Relaxed structures from a DFT study of these cases:
- methylsilane adsorbed on Si0.5Ge0.5(100)-(2×1), with one H on each dimer atom
- the reaction Ge-H* + SiH3Me → Ge-SiH2Me* + H2 (SiH3Me = methylsilane) on Si0.5Ge0.5(100)-(2×1), with one H on each dimer atom
- the reaction SiH3Me → SiH2Me* + H* (opening one of the surface's Si-Ge bonds; SiH3Me = methylsilane) on Si0.5Ge0.5(100)-(2×1), with one H on each dimer atom
- the reaction Si-H* + SiH3Me → Si-SiH2Me* + H2 (SiH3Me = methylsilane) on Si0.5Ge0.5(100)-(2×1), with one H on each dimer atom

They can include metastable forms and reference structures, such as a clean host or a free molecule. Learned potentials proposed many of the starting structures, and made any amorphous part.

A slab (CGe28H30Si29), relaxed in r2SCAN+rVV10 with the first 32 atoms held:
88
Lattice="11.0667 0 0 0 11.0667 0 0 0 30" pbc="T T F"
H 3.598 0.842 6.015
H 9.121 0.841 6.006
H 4.704 1.916 6.021
H 10.257 1.954 6.036
H 0.807 3.582 6.037
H 6.372 3.599 6.017
H 1.93 4.685 6.029
H 7.483 4.721 6.046
H 9.133 6.326 6.044
H 3.584 6.371 6
H 4.724 7.488 6.036
H 10.237 7.505 6.044
H 0.831 9.102 6.049
H 6.342 9.119 6.042
H 1.928 10.234 6.017
H 7.467 10.225 6.018
Ge 2.767 0 6.959
Ge 8.3 0 6.959
Si 0 2.767 6.959
Ge 5.533 2.767 6.959
Ge 2.767 5.533 6.959
Si 8.3 5.533 6.959
Si 0 8.3 6.959
Si 5.533 8.3 6.959
Si 1.383 1.383 8.343
Ge 6.917 1.383 8.343
Si 4.15 4.15 8.343
Ge 9.683 4.15 8.343
Si 1.383 6.917 8.343
Si 6.917 6.917 8.343
Ge 4.15 9.683 8.343
Ge 9.683 9.683 8.343
Si 2.724 2.806 9.674
Si 0.05 5.513 9.703
Ge 5.533 5.533 9.72
Ge 2.753 8.278 9.742
Si 8.258 8.304 9.689
Si 5.551 11.047 9.714
Ge 11.063 0.046 9.761
Ge 8.333 2.74 9.787
Ge 4.119 1.384 10.983
Ge 9.665 6.901 10.986
Si 1.365 4.126 11.134
Si 6.933 4.162 11.059
Si 1.393 9.701 11.056
Si 9.714 1.397 11.232
Ge 4.163 6.919 11.22
Ge 6.91 9.67 11.171
Ge 5.537 2.773 12.364
Si 8.28 5.543 12.355
Ge 11.048 8.327 12.365
Si 2.768 11.057 12.352
Si 0.035 2.763 12.581
Ge 2.727 5.491 12.61
Si 5.54 8.307 12.636
Ge 8.343 11.059 12.645
Si 1.46 1.285 13.82
Si 6.991 6.841 13.839
Si 4.084 9.775 13.829
Ge 6.829 1.44 13.939
Ge 4.223 4.076 13.941
Ge 9.632 4.239 13.851
Ge 1.285 6.983 13.922
Si 9.782 9.608 13.925
Si 4.99 0.456 15.106
Ge 3.257 2.178 15.143
Si 6.057 5.085 15.104
Si 10.525 6.049 15.134
Ge 8.797 7.778 15.124
Ge 2.275 8.868 15.115
Si 0.524 10.582 15.069
Ge 7.767 3.337 15.154
H 8.404 0.12 16.437
H 5.331 0.031 16.495
H 5.714 5.496 16.498
H 10.866 5.65 16.531
H 0.214 10.989 16.47
H 2.832 2.519 16.58
H 8.171 3.023 16.605
H 8.363 8.135 16.553
H 2.676 8.529 16.56
Si 8.709 0.308 17.884
H 9.726 1.383 18.007
H 9.306 10.111 18.389
H 6.705 1.65 18.452
C 7.166 0.742 18.842
H 6.43 11.005 18.785
H 7.404 0.908 19.894

A slab (CGe28H30Si29), relaxed in r2SCAN+rVV10 with the first 32 atoms held:
88
Lattice="11.0667 0 0 0 11.0667 0 0 0 30" pbc="T T F"
H 3.598 0.842 6.015
H 9.121 0.841 6.006
H 4.704 1.916 6.021
H 10.257 1.954 6.036
H 0.807 3.582 6.037
H 6.372 3.599 6.017
H 1.93 4.685 6.029
H 7.483 4.721 6.046
H 9.133 6.326 6.044
H 3.584 6.371 6
H 4.724 7.488 6.036
H 10.237 7.505 6.044
H 0.831 9.102 6.049
H 6.342 9.119 6.042
H 1.928 10.234 6.017
H 7.467 10.225 6.018
Ge 2.767 0 6.959
Ge 8.3 0 6.959
Si 0 2.767 6.959
Ge 5.533 2.767 6.959
Ge 2.767 5.533 6.959
Si 8.3 5.533 6.959
Si 0 8.3 6.959
Si 5.533 8.3 6.959
Si 1.383 1.383 8.343
Ge 6.917 1.383 8.343
Si 4.15 4.15 8.343
Ge 9.683 4.15 8.343
Si 1.383 6.917 8.343
Si 6.917 6.917 8.343
Ge 4.15 9.683 8.343
Ge 9.683 9.683 8.343
Si 2.725 2.806 9.674
Si 0.05 5.513 9.703
Ge 5.534 5.534 9.72
Ge 2.754 8.278 9.742
Si 8.258 8.304 9.689
Si 5.551 11.046 9.715
Ge 11.063 0.045 9.76
Ge 8.332 2.74 9.787
Ge 4.12 1.385 10.985
Ge 9.665 6.901 10.986
Si 1.368 4.128 11.134
Si 6.933 4.163 11.059
Si 1.394 9.702 11.054
Si 9.712 1.395 11.23
Ge 4.165 6.921 11.22
Ge 6.907 9.668 11.172
Ge 5.539 2.773 12.366
Si 8.279 5.544 12.355
Ge 11.05 8.328 12.364
Si 2.769 11.056 12.351
Si 0.034 2.762 12.575
Ge 2.732 5.493 12.611
Si 5.539 8.307 12.643
Ge 8.338 11.058 12.645
Si 1.457 1.287 13.813
Ge 9.631 4.234 13.844
Si 6.991 6.837 13.846
Si 4.08 9.777 13.835
Ge 6.827 1.438 13.944
Ge 4.227 4.079 13.942
Ge 1.289 6.987 13.92
Si 9.78 9.607 13.921
Si 4.981 0.464 15.108
Ge 3.25 2.185 15.137
Si 6.065 5.077 15.113
Si 10.533 6.041 15.125
Ge 8.809 7.769 15.12
Ge 2.267 8.876 15.12
Si 0.514 10.592 15.067
Ge 7.779 3.327 15.161
H 8.186 10.99 16.444
H 5.301 0.051 16.505
H 5.72 5.49 16.506
H 10.872 5.643 16.523
H 0.184 11.014 16.459
H 2.82 2.525 16.573
H 8.2 2.998 16.602
H 8.394 8.111 16.558
H 2.665 8.536 16.566
Si 7.898 10.832 17.897
H 6.937 9.711 18.059
H 7.241 1.012 18.369
H 9.974 9.612 18.482
H 10.159 0.277 18.766
C 9.467 10.504 18.853
H 9.248 10.354 19.912

A slab (CGe28H30Si29), relaxed in r2SCAN+rVV10 with the first 32 atoms held:
88
Lattice="11.0667 0 0 0 11.0667 0 0 0 30" pbc="T T F"
H 3.598 0.842 6.015
H 9.121 0.841 6.006
H 4.704 1.916 6.021
H 10.257 1.954 6.036
H 0.807 3.582 6.037
H 6.372 3.599 6.017
H 1.93 4.685 6.029
H 7.483 4.721 6.046
H 9.133 6.326 6.044
H 3.584 6.371 6
H 4.724 7.488 6.036
H 10.237 7.505 6.044
H 0.831 9.102 6.049
H 6.342 9.119 6.042
H 1.928 10.234 6.017
H 7.467 10.225 6.018
Ge 2.767 0 6.959
Ge 8.3 0 6.959
Si 0 2.767 6.959
Ge 5.533 2.767 6.959
Ge 2.767 5.533 6.959
Si 8.3 5.533 6.959
Si 0 8.3 6.959
Si 5.533 8.3 6.959
Si 1.383 1.383 8.343
Ge 6.917 1.383 8.343
Si 4.15 4.15 8.343
Ge 9.683 4.15 8.343
Si 1.383 6.917 8.343
Si 6.917 6.917 8.343
Ge 4.15 9.683 8.343
Ge 9.683 9.683 8.343
Si 2.724 2.807 9.675
Si 0.051 5.512 9.703
Ge 5.532 5.534 9.721
Ge 2.753 8.277 9.741
Si 8.258 8.303 9.688
Si 5.55 11.047 9.714
Ge 11.064 0.046 9.76
Ge 8.333 2.74 9.786
Ge 4.118 1.384 10.985
Ge 9.667 6.901 10.986
Si 1.368 4.128 11.137
Si 6.933 4.163 11.058
Si 1.395 9.701 11.055
Si 9.716 1.4 11.229
Ge 4.159 6.916 11.222
Ge 6.906 9.667 11.169
Ge 5.534 2.777 12.364
Si 8.281 5.543 12.353
Ge 11.055 8.324 12.363
Si 2.768 11.056 12.353
Si 0.037 2.765 12.582
Ge 2.727 5.492 12.622
Si 5.535 8.304 12.636
Ge 8.342 11.06 12.633
Si 1.459 1.285 13.821
Si 6.988 6.839 13.835
Si 4.08 9.772 13.833
Ge 6.831 1.439 13.928
Ge 9.632 4.24 13.851
Ge 1.285 6.987 13.935
Si 9.782 9.611 13.908
Ge 4.226 4.075 13.952
Si 5.001 0.449 15.103
Ge 3.266 2.166 15.139
Si 6.068 5.078 15.106
Si 10.512 6.059 15.131
Ge 8.791 7.789 15.112
Ge 2.266 8.878 15.126
Si 0.51 10.591 15.072
Ge 7.777 3.325 15.158
H 2.664 5.428 16.445
H 5.35 0.037 16.495
H 5.734 5.503 16.497
H 10.824 5.668 16.535
H 8.363 8.157 16.542
H 0.165 11.006 16.464
H 2.842 2.483 16.582
H 8.184 2.984 16.601
H 2.672 8.544 16.57
Si 2.373 5.202 17.889
H 1.339 4.142 17.991
H 4.375 3.823 18.375
H 1.805 6.459 18.44
C 3.919 4.712 18.815
H 4.658 5.514 18.795
H 3.687 4.491 19.858

A slab (CGe28H30Si29), relaxed in r2SCAN+rVV10 with the first 32 atoms held:
88
Lattice="11.0667 0 0 0 11.0667 0 0 0 30" pbc="T T F"
H 3.598 0.842 6.015
H 9.121 0.841 6.006
H 4.704 1.916 6.021
H 10.257 1.954 6.036
H 0.807 3.582 6.037
H 6.372 3.599 6.017
H 1.93 4.685 6.029
H 7.483 4.721 6.046
H 9.133 6.326 6.044
H 3.584 6.371 6
H 4.724 7.488 6.036
H 10.237 7.505 6.044
H 0.831 9.102 6.049
H 6.342 9.119 6.042
H 1.928 10.234 6.017
H 7.467 10.225 6.018
Ge 2.767 0 6.959
Ge 8.3 0 6.959
Si 0 2.767 6.959
Ge 5.533 2.767 6.959
Ge 2.767 5.533 6.959
Si 8.3 5.533 6.959
Si 0 8.3 6.959
Si 5.533 8.3 6.959
Si 1.383 1.383 8.343
Ge 6.917 1.383 8.343
Si 4.15 4.15 8.343
Ge 9.683 4.15 8.343
Si 1.383 6.917 8.343
Si 6.917 6.917 8.343
Ge 4.15 9.683 8.343
Ge 9.683 9.683 8.343
Si 2.724 2.807 9.675
Si 0.05 5.512 9.704
Ge 5.533 5.533 9.721
Ge 2.753 8.277 9.741
Si 8.259 8.303 9.689
Si 5.549 11.047 9.714
Ge 11.064 0.046 9.76
Ge 8.332 2.741 9.786
Ge 4.119 1.386 10.985
Ge 9.665 6.9 10.987
Si 1.368 4.129 11.137
Si 6.933 4.163 11.059
Si 1.395 9.701 11.055
Si 9.716 1.4 11.229
Ge 4.16 6.916 11.222
Ge 6.906 9.666 11.169
Ge 5.534 2.778 12.366
Si 8.279 5.543 12.356
Ge 11.054 8.323 12.363
Si 2.768 11.057 12.352
Si 0.037 2.765 12.582
Ge 2.728 5.49 12.623
Si 5.536 8.303 12.637
Ge 8.342 11.061 12.633
Si 1.46 1.286 13.821
Si 6.986 6.837 13.84
Si 4.082 9.774 13.83
Ge 6.831 1.439 13.93
Ge 9.63 4.238 13.853
Ge 1.285 6.986 13.934
Si 9.782 9.611 13.908
Ge 4.226 4.075 13.956
Si 5 0.449 15.104
Ge 3.266 2.166 15.142
Si 6.066 5.078 15.117
Si 10.511 6.06 15.131
Ge 8.79 7.79 15.113
Ge 2.267 8.879 15.119
Si 0.51 10.592 15.07
Ge 7.776 3.325 15.161
H 5.349 0.033 16.495
H 2.64 5.44 16.451
H 5.73 5.498 16.509
H 10.824 5.67 16.537
H 8.367 8.158 16.544
H 0.167 11.002 16.464
H 2.844 2.481 16.585
H 8.186 2.982 16.603
H 2.678 8.55 16.563
Si 2.438 5.125 17.893
H 1.363 4.105 17.996
H 3.698 4.529 18.407
H 1.084 7.122 18.457
H 2.789 7.397 18.819
C 1.987 6.659 18.858
H 1.803 6.411 19.905

A slab (CGe28H30Si29), relaxed in r2SCAN+rVV10 with the first 32 atoms held:
88
Lattice="11.0667 0 0 0 11.0667 0 0 0 30" pbc="T T F"
H 3.598 0.842 6.015
H 9.121 0.841 6.006
H 4.704 1.916 6.021
H 10.257 1.954 6.036
H 0.807 3.582 6.037
H 6.372 3.599 6.017
H 1.93 4.685 6.029
H 7.483 4.721 6.046
H 9.133 6.326 6.044
H 3.584 6.371 6
H 4.724 7.488 6.036
H 10.237 7.505 6.044
H 0.831 9.102 6.049
H 6.342 9.119 6.042
H 1.928 10.234 6.017
H 7.467 10.225 6.018
Ge 2.767 0 6.959
Ge 8.3 0 6.959
Si 0 2.767 6.959
Ge 5.533 2.767 6.959
Ge 2.767 5.533 6.959
Si 8.3 5.533 6.959
Si 0 8.3 6.959
Si 5.533 8.3 6.959
Si 1.383 1.383 8.343
Ge 6.917 1.383 8.343
Si 4.15 4.15 8.343
Ge 9.683 4.15 8.343
Si 1.383 6.917 8.343
Si 6.917 6.917 8.343
Ge 4.15 9.683 8.343
Ge 9.683 9.683 8.343
Si 2.724 2.807 9.675
Si 0.051 5.512 9.703
Ge 5.532 5.534 9.72
Ge 2.753 8.278 9.742
Si 8.259 8.303 9.689
Si 5.549 11.047 9.714
Ge 11.064 0.045 9.76
Ge 8.333 2.74 9.786
Ge 4.118 1.384 10.985
Ge 9.667 6.9 10.986
Si 1.368 4.128 11.137
Si 6.933 4.163 11.058
Si 1.395 9.701 11.055
Si 9.717 1.4 11.229
Ge 4.16 6.917 11.222
Ge 6.906 9.667 11.169
Ge 5.534 2.777 12.364
Si 8.28 5.543 12.354
Ge 11.055 8.323 12.364
Si 2.768 11.056 12.354
Si 0.038 2.765 12.582
Ge 2.727 5.492 12.622
Si 5.535 8.304 12.636
Ge 8.343 11.06 12.633
Si 1.46 1.286 13.823
Si 6.988 6.839 13.837
Si 4.08 9.772 13.833
Ge 6.831 1.438 13.928
Ge 9.632 4.239 13.85
Ge 1.285 6.987 13.935
Si 9.782 9.61 13.909
Ge 4.226 4.074 13.952
Si 5.001 0.449 15.103
Ge 3.268 2.167 15.141
Si 6.068 5.077 15.107
Si 10.512 6.058 15.13
Ge 8.791 7.789 15.113
Ge 2.267 8.878 15.126
Si 0.51 10.591 15.073
Ge 7.777 3.324 15.158
H 2.669 5.43 16.448
H 5.352 0.035 16.494
H 5.733 5.498 16.499
H 10.823 5.665 16.534
H 8.364 8.157 16.543
H 0.165 11.004 16.465
H 2.848 2.485 16.585
H 8.182 2.984 16.602
H 2.674 8.545 16.57
Si 2.351 5.236 17.891
H 1.331 4.164 17.999
H 1.754 6.5 18.396
H 4.351 3.891 18.469
H 4.62 5.6 18.815
C 3.884 4.796 18.861
H 3.637 4.623 19.909

A slab (CGe28H30Si29), relaxed in r2SCAN+rVV10 with the first 32 atoms held:
88
Lattice="11.0667 0 0 0 11.0667 0 0 0 30" pbc="T T F"
H 3.598 0.842 6.015
H 9.121 0.841 6.006
H 4.704 1.916 6.021
H 10.257 1.954 6.036
H 0.807 3.582 6.037
H 6.372 3.599 6.017
H 1.93 4.685 6.029
H 7.483 4.721 6.046
H 9.133 6.326 6.044
H 3.584 6.371 6
H 4.724 7.488 6.036
H 10.237 7.505 6.044
H 0.831 9.102 6.049
H 6.342 9.119 6.042
H 1.928 10.234 6.017
H 7.467 10.225 6.018
Ge 2.767 0 6.959
Ge 8.3 0 6.959
Si 0 2.767 6.959
Ge 5.533 2.767 6.959
Ge 2.767 5.533 6.959
Si 8.3 5.533 6.959
Si 0 8.3 6.959
Si 5.533 8.3 6.959
Si 1.383 1.383 8.343
Ge 6.917 1.383 8.343
Si 4.15 4.15 8.343
Ge 9.683 4.15 8.343
Si 1.383 6.917 8.343
Si 6.917 6.917 8.343
Ge 4.15 9.683 8.343
Ge 9.683 9.683 8.343
Si 2.725 2.807 9.675
Si 0.051 5.513 9.703
Ge 5.533 5.534 9.721
Ge 2.754 8.278 9.742
Si 8.258 8.303 9.688
Si 5.549 11.046 9.714
Ge 11.064 0.045 9.76
Ge 8.332 2.741 9.787
Ge 4.118 1.384 10.984
Ge 9.666 6.9 10.985
Si 1.371 4.13 11.136
Si 6.932 4.162 11.059
Si 1.395 9.701 11.056
Si 9.715 1.398 11.228
Ge 4.162 6.919 11.223
Ge 6.904 9.665 11.169
Ge 5.533 2.776 12.365
Si 8.279 5.544 12.353
Ge 11.054 8.323 12.362
Si 2.769 11.057 12.354
Si 0.039 2.766 12.575
Ge 2.732 5.493 12.622
Si 5.536 8.305 12.643
Ge 8.338 11.057 12.633
Si 1.46 1.291 13.817
Ge 9.634 4.237 13.842
Si 6.991 6.836 13.843
Si 4.08 9.777 13.838
Ge 6.827 1.435 13.929
Ge 1.287 6.988 13.933
Si 9.778 9.607 13.907
Ge 4.228 4.075 13.954
Si 4.993 0.457 15.112
Ge 3.256 2.177 15.147
Si 6.078 5.068 15.109
Si 10.521 6.049 15.128
Ge 8.798 7.782 15.119
Ge 2.256 8.888 15.119
Si 0.503 10.6 15.063
Ge 7.785 3.317 15.151
H 5.345 0.042 16.501
H 5.761 5.473 16.509
H 2.837 5.645 16.454
H 10.849 5.64 16.524
H 8.375 8.151 16.549
H 0.159 11.01 16.458
H 2.822 2.512 16.582
H 8.196 2.978 16.594
H 2.65 8.573 16.571
Si 3.155 5.862 17.893
H 4.18 6.932 17.985
H 3.747 4.605 18.421
H 1.162 7.227 18.442
H 0.884 5.528 18.829
C 1.624 6.329 18.855
H 1.874 6.526 19.899

A slab (CGe28H28Si29), relaxed in r2SCAN+rVV10 with the first 32 atoms held:
86
Lattice="11.0667 0 0 0 11.0667 0 0 0 30" pbc="T T F"
H 3.598 0.842 6.015
H 9.121 0.841 6.006
H 4.704 1.916 6.021
H 10.257 1.954 6.036
H 0.807 3.582 6.037
H 6.372 3.599 6.017
H 1.93 4.685 6.029
H 7.483 4.721 6.046
H 9.133 6.326 6.044
H 3.584 6.371 6
H 4.724 7.488 6.036
H 10.237 7.505 6.044
H 0.831 9.102 6.049
H 6.342 9.119 6.042
H 1.928 10.234 6.017
H 7.467 10.225 6.018
Ge 2.767 0 6.959
Ge 8.3 0 6.959
Si 0 2.767 6.959
Ge 5.533 2.767 6.959
Ge 2.767 5.533 6.959
Si 8.3 5.533 6.959
Si 0 8.3 6.959
Si 5.533 8.3 6.959
Si 1.383 1.383 8.343
Ge 6.917 1.383 8.343
Si 4.15 4.15 8.343
Ge 9.683 4.15 8.343
Si 1.383 6.917 8.343
Si 6.917 6.917 8.343
Ge 4.15 9.683 8.343
Ge 9.683 9.683 8.343
Si 2.724 2.806 9.675
Si 0.05 5.512 9.703
Ge 5.534 5.533 9.72
Ge 2.754 8.278 9.742
Si 8.257 8.304 9.688
Si 5.549 11.046 9.715
Ge 11.064 0.045 9.76
Ge 8.333 2.74 9.787
Ge 4.117 1.383 10.985
Ge 9.665 6.901 10.984
Si 1.366 4.126 11.136
Si 6.933 4.163 11.059
Si 1.396 9.703 11.056
Si 9.716 1.396 11.231
Ge 4.165 6.92 11.221
Ge 6.907 9.667 11.171
Ge 5.536 2.773 12.362
Si 8.279 5.546 12.353
Ge 11.052 8.326 12.36
Si 2.768 11.057 12.357
Si 0.035 2.763 12.583
Ge 2.732 5.49 12.611
Si 5.539 8.305 12.643
Ge 8.341 11.058 12.64
Si 1.458 1.286 13.826
Ge 9.62 4.234 13.846
Si 6.992 6.836 13.845
Si 4.084 9.777 13.838
Ge 6.833 1.446 13.933
Ge 4.227 4.073 13.943
Ge 1.29 6.986 13.918
Si 9.782 9.605 13.915
Si 4.999 0.459 15.111
Ge 3.26 2.177 15.145
Si 6.071 5.066 15.105
Si 10.53 6.044 15.121
Ge 8.803 7.776 15.122
Ge 2.268 8.873 15.12
Si 0.512 10.587 15.074
Ge 7.788 3.313 15.197
H 5.344 0.042 16.502
H 5.711 5.491 16.492
H 10.883 5.647 16.517
H 0.172 10.992 16.47
H 2.835 2.522 16.582
H 8.382 8.141 16.555
H 2.665 8.528 16.565
H 9.88 2.333 17.36
Si 8.48 2.834 17.422
H 7.628 1.741 17.966
H 8.95 5.178 18.092
C 8.363 4.356 18.506
H 7.328 4.689 18.591
H 8.738 4.141 19.509

A slab (CGe28H28Si29), relaxed in r2SCAN+rVV10 with the first 32 atoms held:
86
Lattice="11.0667 0 0 0 11.0667 0 0 0 30" pbc="T T F"
H 3.598 0.842 6.015
H 9.121 0.841 6.006
H 4.704 1.916 6.021
H 10.257 1.954 6.036
H 0.807 3.582 6.037
H 6.372 3.599 6.017
H 1.93 4.685 6.029
H 7.483 4.721 6.046
H 9.133 6.326 6.044
H 3.584 6.371 6
H 4.724 7.488 6.036
H 10.237 7.505 6.044
H 0.831 9.102 6.049
H 6.342 9.119 6.042
H 1.928 10.234 6.017
H 7.467 10.225 6.018
Ge 2.767 0 6.959
Ge 8.3 0 6.959
Si 0 2.767 6.959
Ge 5.533 2.767 6.959
Ge 2.767 5.533 6.959
Si 8.3 5.533 6.959
Si 0 8.3 6.959
Si 5.533 8.3 6.959
Si 1.383 1.383 8.343
Ge 6.917 1.383 8.343
Si 4.15 4.15 8.343
Ge 9.683 4.15 8.343
Si 1.383 6.917 8.343
Si 6.917 6.917 8.343
Ge 4.15 9.683 8.343
Ge 9.683 9.683 8.343
Si 2.724 2.806 9.675
Si 0.052 5.512 9.702
Ge 5.533 5.535 9.721
Ge 2.753 8.279 9.742
Si 8.258 8.303 9.689
Si 5.55 11.046 9.714
Ge 11.064 0.046 9.761
Ge 8.332 2.741 9.786
Ge 4.117 1.382 10.985
Ge 9.668 6.9 10.983
Si 1.367 4.128 11.136
Si 6.933 4.163 11.059
Si 1.397 9.703 11.056
Si 9.715 1.4 11.229
Ge 4.161 6.921 11.222
Ge 6.904 9.665 11.171
Ge 5.534 2.775 12.361
Si 8.283 5.544 12.352
Ge 11.054 8.325 12.36
Si 2.77 11.056 12.358
Si 0.036 2.766 12.582
Ge 2.728 5.494 12.616
Si 5.536 8.304 12.645
Ge 8.338 11.061 12.633
Si 1.46 1.289 13.822
Si 6.988 6.827 13.837
Si 4.08 9.774 13.844
Ge 6.824 1.438 13.931
Ge 4.231 4.081 13.943
Ge 9.63 4.242 13.852
Ge 1.284 6.989 13.93
Si 9.781 9.612 13.905
Si 4.991 0.46 15.113
Ge 3.258 2.185 15.145
Si 6.055 5.089 15.137
Si 10.519 6.056 15.136
Ge 8.793 7.788 15.109
Ge 2.261 8.879 15.127
Si 0.507 10.594 15.069
Ge 7.768 3.329 15.153
H 5.346 0.049 16.504
H 10.853 5.661 16.536
H 8.368 8.175 16.536
H 0.158 11.006 16.462
H 2.828 2.522 16.581
H 8.19 2.972 16.591
H 2.65 8.542 16.575
H 5.098 7.244 17.197
Si 5.542 5.825 17.302
H 4.393 5.036 17.83
H 7.878 6.209 18.056
C 7.012 5.679 18.454
H 7.289 4.633 18.59
H 6.775 6.1 19.433
